Relaxed structures: P21/m NbSe3(001) on Pnma TiSi(210)

3 cells of NbSe3(001) on 2 of TiSi(210), with [100] along [1-20]; the film is strained by −3.4% and −4.9% in the plane and +3.1% along its normal. The learned potential PET-MAD placed the film on the substrate, for up to three pairs of terminations. DFT then relaxed up to 6 Å on each side of the interface, with the rest of the substrate held and the rest of the film rigid, and the same atoms of each slab alone.

The interface (18 Nb, 54 Se, 40 Si and 40 Ti atoms), relaxed in r2SCAN+rVV10:
152
Lattice="0 9.7399 0 -9.9762 0 0 0 0 40.32" pbc="T T F"
Si -9.239 1.668 7.064
Si -4.251 1.668 7.064
Si -8.221 6.538 7.064
Si -3.233 6.538 7.064
Ti -8.096 4.033 7.504
Ti -3.108 4.033 7.504
Ti -9.363 8.901 7.502
Ti -4.375 8.901 7.502
Si -5.653 3.433 7.777
Si -0.665 3.433 7.777
Si -6.817 8.303 7.776
Si -1.829 8.303 7.776
Ti -6.835 1.139 7.921
Ti -1.847 1.139 7.921
Ti -5.636 6.01 7.923
Ti -0.648 6.01 7.923
Si -9.316 4.338 9.647
Si -4.328 4.338 9.647
Si -8.144 9.208 9.645
Si -3.156 9.208 9.645
Ti -9.322 1.777 9.733
Ti -4.334 1.777 9.733
Ti -8.137 6.647 9.733
Ti -3.149 6.647 9.733
Ti -6.868 3.752 10.243
Ti -1.88 3.752 10.243
Ti -5.604 8.623 10.244
Ti -0.616 8.623 10.244
Si -6.733 1.203 10.423
Si -1.745 1.203 10.423
Si -5.738 6.073 10.423
Si -0.75 6.073 10.423
Si -8.204 2.121 12.038
Si -3.216 2.121 12.038
Si -9.254 6.991 12.038
Si -4.266 6.991 12.038
Ti -9.337 4.425 12.184
Ti -4.349 4.425 12.184
Ti -8.121 9.295 12.184
Ti -3.133 9.295 12.184
Ti -5.627 1.549 12.676
Ti -0.639 1.549 12.676
Ti -6.843 6.419 12.676
Ti -1.855 6.419 12.676
Si -6.758 3.852 12.813
Si -1.771 3.853 12.824
Si -5.711 8.727 12.822
Si -0.719 8.723 12.806
Si -8.202 4.808 14.434
Si -3.217 4.806 14.448
Si -9.262 9.672 14.451
Si -4.282 9.677 14.478
Ti -8.106 2.236 14.586
Ti -3.147 2.242 14.605
Ti -9.352 7.101 14.604
Ti -4.362 7.115 14.61
Ti -5.621 4.232 15.078
Ti -0.643 4.247 15.127
Ti -6.862 9.099 15.089
Ti -1.856 9.097 15.061
Si -0.719 1.672 15.214
Si -1.791 6.54 15.232
Si -5.704 1.667 15.291
Si -6.77 6.532 15.262
Si -9.281 2.63 16.855
Si -8.191 7.481 16.924
Si -3.179 7.45 16.939
Ti -9.364 0.075 16.993
Si -4.298 2.598 17.021
Ti -8.145 4.9 16.957
Ti -3.128 4.907 16.981
Ti -4.383 0 17.058
Ti -1.854 2.012 17.48
Ti -0.629 6.878 17.489
Ti -6.901 2.024 17.574
Ti -5.601 6.936 17.591
Si -1.813 9.268 17.618
Si -5.739 4.365 17.665
Si -6.855 9.264 17.734
Si -0.764 4.241 17.791
Se -9.172 5.242 19.357
Se -4.273 8.591 19.481
Se -9.106 1.541 19.602
Se -2.599 5.173 19.602
Se -0.879 8.293 19.677
Se -5.817 1.632 19.9
Se -2.577 1.595 19.853
Se -5.79 5.246 19.915
Se -7.408 8.239 19.881
Nb -7.533 3.433 20.64
Nb -0.885 3.411 20.553
Nb -4.138 3.466 20.876
Nb -2.582 9.155 21.593
Nb -9.145 9.243 21.65
Nb -5.824 9.203 21.719
Se -9.2 4.268 22.302
Se -0.84 7.376 22.276
Se -4.186 7.37 22.354
Se -0.874 1.262 22.469
Se -5.903 4.311 22.509
Se -2.437 4.333 22.458
Se -7.537 7.407 22.462
Se -7.515 1.292 22.585
Se -4.152 1.269 22.633
Se -9.172 8.96 24.612
Se -5.847 8.96 24.612
Se -2.521 8.96 24.612
Se -9.172 2.837 25.094
Se -5.846 2.837 25.094
Se -2.521 2.837 25.094
Se -7.509 5.671 25.315
Se -4.184 5.671 25.315
Se -0.858 5.671 25.315
Nb -7.508 0.919 25.731
Nb -4.183 0.919 25.731
Nb -0.858 0.919 25.731
Nb -9.172 4.717 27.089
Nb -5.847 4.717 27.089
Nb -2.521 4.717 27.089
Se -9.172 0.024 27.507
Se -5.847 0.024 27.507
Se -2.521 0.024 27.507
Se -7.51 6.691 27.548
Se -4.185 6.691 27.548
Se -0.859 6.691 27.548
Se -7.51 2.862 27.871
Se -4.184 2.862 27.871
Se -0.859 2.862 27.871
Se -9.17 4.765 29.835
Se -5.845 4.765 29.835
Se -2.519 4.765 29.835
Se -7.51 7.679 30.111
Se -4.185 7.679 30.111
Se -0.859 7.679 30.111
Se -9.169 0.948 30.247
Se -5.843 0.948 30.247
Se -2.518 0.948 30.247
Nb -7.507 2.926 30.653
Nb -4.182 2.926 30.653
Nb -0.856 2.926 30.653
Nb -9.172 6.754 31.868
Nb -5.847 6.754 31.868
Nb -2.522 6.754 31.868
Se -9.171 1.959 32.431
Se -5.845 1.959 32.431
Se -2.52 1.959 32.431
Se -7.512 4.841 32.632
Se -4.186 4.841 32.632
Se -0.861 4.841 32.632
Se -7.512 8.015 33.334
Se -4.186 8.015 33.334
Se -0.861 8.015 33.334

The strained slab of P21/m NbSe3(001) alone (18 Nb and 54 Se atoms), relaxed in r2SCAN+rVV10:
72
Lattice="0 9.7399 0 -9.9762 0 0 0 0 28" pbc="T T F"
Se -9.097 3.995 6.518
Se -2.585 3.995 6.518
Se -5.841 4.803 7.591
Se -9.191 1.056 7.692
Se -2.491 1.056 7.692
Se -5.841 1.228 7.722
Se -0.853 7.943 8.077
Se -7.51 8.028 8.068
Se -4.173 8.028 8.068
Nb -0.853 3.051 8.172
Nb -7.67 3.032 8.353
Nb -4.011 3.032 8.353
Nb -9.184 9.087 9.782
Nb -5.841 9.139 9.769
Nb -2.499 9.087 9.782
Se -9.217 4.113 9.946
Se -2.465 4.113 9.946
Se -5.841 4.176 9.874
Se -7.494 7.157 10.24
Se -4.189 7.157 10.241
Se -0.853 7.098 10.253
Se -0.853 1.227 10.486
Se -7.527 1.218 10.561
Se -4.155 1.218 10.56
Se -9.166 8.899 12.527
Se -5.841 8.899 12.527
Se -2.516 8.899 12.527
Se -9.166 2.776 13.009
Se -5.841 2.776 13.009
Se -2.515 2.776 13.009
Se -7.503 5.61 13.23
Se -4.178 5.61 13.23
Se -0.853 5.61 13.23
Nb -7.503 0.858 13.646
Nb -4.178 0.858 13.646
Nb -0.852 0.858 13.646
Nb -9.167 4.656 15.004
Nb -5.841 4.656 15.004
Nb -2.516 4.656 15.004
Se -9.166 9.703 15.421
Se -5.841 9.703 15.421
Se -2.516 9.703 15.421
Se -7.505 6.63 15.462
Se -4.179 6.63 15.462
Se -0.854 6.63 15.462
Se -7.504 2.801 15.785
Se -4.179 2.801 15.785
Se -0.853 2.801 15.785
Se -9.165 4.704 17.749
Se -5.839 4.704 17.749
Se -2.514 4.704 17.749
Se -7.505 7.618 18.026
Se -4.179 7.618 18.026
Se -0.854 7.618 18.026
Se -9.163 0.887 18.162
Se -5.838 0.887 18.162
Se -2.512 0.887 18.162
Nb -7.502 2.865 18.567
Nb -4.176 2.865 18.567
Nb -0.851 2.865 18.567
Nb -9.167 6.693 19.783
Nb -5.841 6.693 19.783
Nb -2.516 6.693 19.783
Se -9.165 1.898 20.346
Se -5.84 1.898 20.346
Se -2.514 1.898 20.346
Se -7.506 4.78 20.546
Se -4.181 4.78 20.546
Se -0.856 4.78 20.546
Se -7.506 7.954 21.249
Se -4.181 7.954 21.249
Se -0.856 7.954 21.249

The interface (18 Nb, 54 Se, 40 Si and 40 Ti atoms), relaxed in r2SCAN+rVV10:
152
Lattice="0 9.7399 0 -9.9762 0 0 0 0 40.32" pbc="T T F"
Si -9.239 1.668 7.359
Si -4.251 1.668 7.359
Si -8.221 6.538 7.359
Si -3.233 6.538 7.359
Ti -8.096 4.033 7.799
Ti -3.108 4.033 7.799
Ti -9.363 8.901 7.797
Ti -4.375 8.901 7.797
Si -5.653 3.433 8.072
Si -0.665 3.433 8.072
Si -6.817 8.303 8.071
Si -1.829 8.303 8.071
Ti -6.835 1.139 8.216
Ti -1.847 1.139 8.216
Ti -5.636 6.01 8.218
Ti -0.648 6.01 8.218
Si -9.316 4.338 9.942
Si -4.328 4.338 9.942
Si -8.144 9.208 9.941
Si -3.156 9.208 9.941
Ti -9.322 1.777 10.028
Ti -4.334 1.777 10.028
Ti -8.137 6.647 10.028
Ti -3.149 6.647 10.028
Ti -6.868 3.752 10.539
Ti -1.88 3.752 10.539
Ti -5.604 8.623 10.539
Ti -0.616 8.623 10.539
Si -6.733 1.203 10.718
Si -1.745 1.203 10.718
Si -5.738 6.073 10.719
Si -0.75 6.073 10.719
Si -8.204 2.121 12.333
Si -3.216 2.121 12.333
Si -9.254 6.991 12.333
Si -4.266 6.991 12.333
Ti -9.337 4.425 12.48
Ti -4.349 4.425 12.48
Ti -8.121 9.295 12.48
Ti -3.133 9.295 12.48
Ti -5.627 1.549 12.971
Ti -0.639 1.549 12.971
Ti -6.843 6.419 12.971
Ti -1.855 6.419 12.971
Si -6.763 3.852 13.143
Si -1.772 3.855 13.103
Si -5.713 8.722 13.104
Si -0.721 8.725 13.103
Si -3.222 4.791 14.732
Si -9.253 9.677 14.742
Si -4.256 9.67 14.715
Si -8.211 4.782 14.804
Ti -8.115 2.234 14.922
Ti -3.108 2.233 14.88
Ti -9.355 7.098 14.907
Ti -4.379 7.109 14.907
Ti -0.652 4.223 15.38
Ti -6.825 9.087 15.384
Ti -1.853 9.104 15.352
Si -5.666 1.665 15.526
Ti -5.611 4.226 15.46
Si -6.796 6.515 15.533
Si -1.808 6.53 15.487
Si -0.705 1.66 15.586
Si -4.22 2.529 17.242
Si -3.141 7.45 17.217
Ti -4.333 9.736 17.223
Ti -9.345 0.022 17.273
Si -9.274 2.589 17.308
Ti -3.172 4.916 17.265
Si -8.174 7.475 17.262
Ti -8.098 4.887 17.46
Ti -5.624 6.82 17.719
Ti -0.598 6.832 17.666
Ti -6.842 2.055 17.761
Ti -1.832 1.901 17.986
Si -0.882 4.232 17.976
Si -1.743 9.141 18.01
Si -6.836 9.298 17.954
Si -5.569 4.229 18.129
Se -5.13 8.598 19.389
Se -9.866 5.401 19.754
Se -3.254 5.345 19.886
Se -6.697 5.531 19.906
Se -6.626 1.834 20.307
Se -3.314 1.8 20.274
Se -0.01 1.773 20.25
Se -1.757 8.546 20.584
Se -8.319 8.627 20.574
Nb -8.268 3.723 21.019
Nb -1.631 3.679 21.023
Nb -4.992 3.757 21.036
Nb -0.033 9.632 22.331
Nb -6.735 9.683 22.335
Nb -3.236 9.702 22.381
Se -4.98 7.908 22.552
Se -9.969 4.679 22.743
Se -3.307 4.644 22.793
Se -6.63 4.696 22.788
Se -8.326 7.682 22.869
Se -1.686 7.678 22.941
Se -8.344 1.812 23.101
Se -4.987 1.799 23.061
Se -1.631 1.826 23.124
Se -6.65 9.683 25.105
Se -3.325 9.683 25.105
Se 0 9.683 25.105
Se -6.651 3.775 25.43
Se -3.325 3.775 25.43
Se 0 3.775 25.43
Se -8.313 6.844 25.471
Se -4.988 6.844 25.471
Se -1.663 6.844 25.471
Nb -8.312 1.799 25.887
Nb -4.987 1.799 25.887
Nb -1.661 1.799 25.887
Nb -9.975 7.739 27.246
Nb -6.65 7.739 27.246
Nb -3.324 7.739 27.246
Se -9.974 2.753 27.661
Se -6.649 2.753 27.661
Se -3.323 2.753 27.661
Se -8.313 9.658 27.879
Se -4.987 9.658 27.879
Se -1.662 9.658 27.879
Se -8.313 6.038 28.363
Se -4.988 6.038 28.363
Se -1.662 6.038 28.363
Se -9.972 7.994 30.185
Se -6.646 7.994 30.185
Se -3.321 7.994 30.185
Se -8.313 1.195 30.542
Se -4.988 1.195 30.542
Se -1.662 1.195 30.542
Se -6.65 4.281 30.663
Se -3.325 4.281 30.663
Se 0.001 4.281 30.663
Nb -8.312 6.246 31.114
Nb -4.986 6.246 31.114
Nb -1.661 6.246 31.114
Nb -6.651 9.698 32.153
Nb -3.326 9.698 32.153
Nb 0 9.698 32.153
Se -9.974 5.153 32.83
Se -6.648 5.153 32.83
Se -3.323 5.153 32.83
Se -8.315 1.777 32.951
Se -4.989 1.777 32.951
Se -1.664 1.777 32.951
Se -8.31 8.025 33.243
Se -4.985 8.025 33.243
Se -1.66 8.025 33.243

The strained slab of P21/m NbSe3(001) alone (18 Nb and 54 Se atoms), relaxed in r2SCAN+rVV10:
72
Lattice="0 9.7399 0 -9.9762 0 0 0 0 26.88" pbc="T T F"
Se -9.841 4.733 6.701
Se -6.516 4.733 6.701
Se -3.19 4.733 6.701
Se -9.841 1.52 7.34
Se -6.516 1.52 7.34
Se -3.19 1.52 7.34
Se -8.179 8.389 7.54
Se -4.854 8.389 7.54
Se -1.528 8.389 7.54
Nb -8.178 3.412 8.108
Nb -4.853 3.412 8.108
Nb -1.527 3.412 8.108
Nb -9.842 9.354 9.312
Nb -6.517 9.354 9.312
Nb -3.191 9.354 9.312
Se -8.18 7.372 9.722
Se -4.855 7.372 9.722
Se -1.529 7.372 9.722
Se -9.841 4.34 9.885
Se -6.516 4.34 9.885
Se -3.19 4.34 9.885
Se -8.179 1.458 10.151
Se -4.854 1.458 10.151
Se -1.529 1.458 10.151
Se -9.84 9.283 12.102
Se -6.515 9.283 12.102
Se -3.19 9.283 12.102
Se -9.841 3.375 12.426
Se -6.515 3.375 12.426
Se -3.19 3.375 12.426
Se -8.178 6.444 12.468
Se -4.853 6.444 12.468
Se -1.527 6.444 12.468
Nb -8.177 1.399 12.884
Nb -4.851 1.399 12.884
Nb -1.526 1.399 12.884
Nb -9.84 7.339 14.243
Nb -6.514 7.339 14.243
Nb -3.189 7.339 14.243
Se -9.839 2.353 14.657
Se -6.513 2.353 14.657
Se -3.188 2.353 14.657
Se -8.177 9.258 14.876
Se -4.852 9.258 14.876
Se -1.527 9.258 14.876
Se -8.178 5.638 15.36
Se -4.852 5.638 15.36
Se -1.527 5.638 15.36
Se -9.836 7.594 17.182
Se -6.511 7.594 17.182
Se -3.186 7.594 17.182
Se -8.178 0.795 17.539
Se -4.853 0.795 17.539
Se -1.527 0.795 17.539
Se -9.84 3.881 17.66
Se -6.515 3.881 17.66
Se -3.189 3.881 17.66
Nb -8.176 5.846 18.111
Nb -4.851 5.846 18.111
Nb -1.526 5.846 18.111
Nb -9.841 9.298 19.15
Nb -6.516 9.298 19.15
Nb -3.19 9.298 19.15
Se -9.838 4.753 19.827
Se -6.513 4.753 19.827
Se -3.188 4.753 19.827
Se -8.179 1.377 19.948
Se -4.854 1.377 19.948
Se -1.529 1.377 19.948
Se -8.175 7.625 20.239
Se -4.85 7.625 20.239
Se -1.524 7.625 20.239
